Relaxed structures: Pm-3m PrMg(100) on Im-3m Fe(100)

1 cell of PrMg(100) on 2 of Fe(100), with [001] along [01-1]; the film is strained by +3.3% and +3.3% in the plane and −6.4% along its normal. The learned potential PET-MAD placed the film on the substrate, for up to three pairs of terminations. DFT then relaxed up to 6 Å on each side of the interface, with the rest of the substrate held and the rest of the film rigid, and the same atoms of each slab alone.

The interface (18 Fe, 3 Mg and 3 Pr atoms), relaxed in r2SCAN+rVV10:
24
Lattice="2.855 2.855 0 -2.855 2.855 0 0 0 35.84" pbc="T T F"
Fe 0 0 6.887
Fe 0 2.855 6.887
Fe -1.427 1.427 8.315
Fe 1.427 1.427 8.315
Fe 0 0 9.742
Fe 0 2.855 9.742
Fe -1.427 1.427 11.17
Fe 1.427 1.427 11.17
Fe 0 0 12.597
Fe 0 2.855 12.597
Fe -1.428 1.427 14.018
Fe 1.427 1.427 14.019
Fe 0 0 15.465
Fe 0 2.855 15.465
Fe 1.427 1.428 16.878
Fe 1.427 4.282 16.905
Fe -2.853 2.854 18.299
Fe -0.004 2.856 18.299
Mg 1.427 4.28 20.071
Pr 1.426 1.426 21.486
Mg 1.425 4.281 23.378
Pr 1.425 1.427 25.325
Mg -1.427 1.427 27.188
Pr -1.427 4.278 28.952

The strained slab of Pm-3m PrMg(100) alone (3 Mg and 3 Pr atoms), relaxed in r2SCAN+rVV10:
6
Lattice="2.855 2.855 0 -2.855 2.855 0 0 0 22.4" pbc="T T F"
Mg -1.425 1.427 6.536
Pr 1.427 1.429 8.444
Mg -1.428 1.431 10.346
Pr 1.425 1.432 12.237
Mg -1.427 1.432 14.1
Pr 1.427 1.429 15.864

The interface (18 Fe, 3 Mg and 3 Pr atoms), relaxed in r2SCAN+rVV10:
24
Lattice="2.855 2.855 0 -2.855 2.855 0 0 0 38.4" pbc="T T F"
Fe 0 0 7.698
Fe 0 2.855 7.698
Fe -1.427 1.427 9.126
Fe 1.427 1.427 9.126
Fe 0 0 10.553
Fe 0 2.855 10.553
Fe -1.427 1.427 11.981
Fe 1.427 1.427 11.981
Fe 0 0 13.408
Fe 0 2.855 13.408
Fe -1.419 1.427 14.836
Fe 1.419 1.427 14.836
Fe 0 2.881 16.27
Fe 0 5.682 16.27
Fe -1.359 1.426 17.7
Fe 1.357 1.426 17.701
Fe -0.004 3.075 19.102
Fe -0.003 5.485 19.096
Pr 0.04 1.412 21.28
Mg 0.034 4.266 23.284
Pr 0.034 1.411 25.138
Mg 0.033 4.266 27.053
Pr 0.034 1.41 28.972
Mg 0.038 4.262 30.89

The strained slab of Pm-3m PrMg(100) alone (3 Mg and 3 Pr atoms), relaxed in r2SCAN+rVV10:
6
Lattice="2.855 2.855 0 -2.855 2.855 0 0 0 22.4" pbc="T T F"
Pr 0.022 1.385 6.431
Mg 0.022 4.24 8.267
Pr 0.023 1.385 10.154
Mg 0.023 4.241 12.041
Pr 0.024 1.385 13.96
Mg 0.028 4.237 15.878
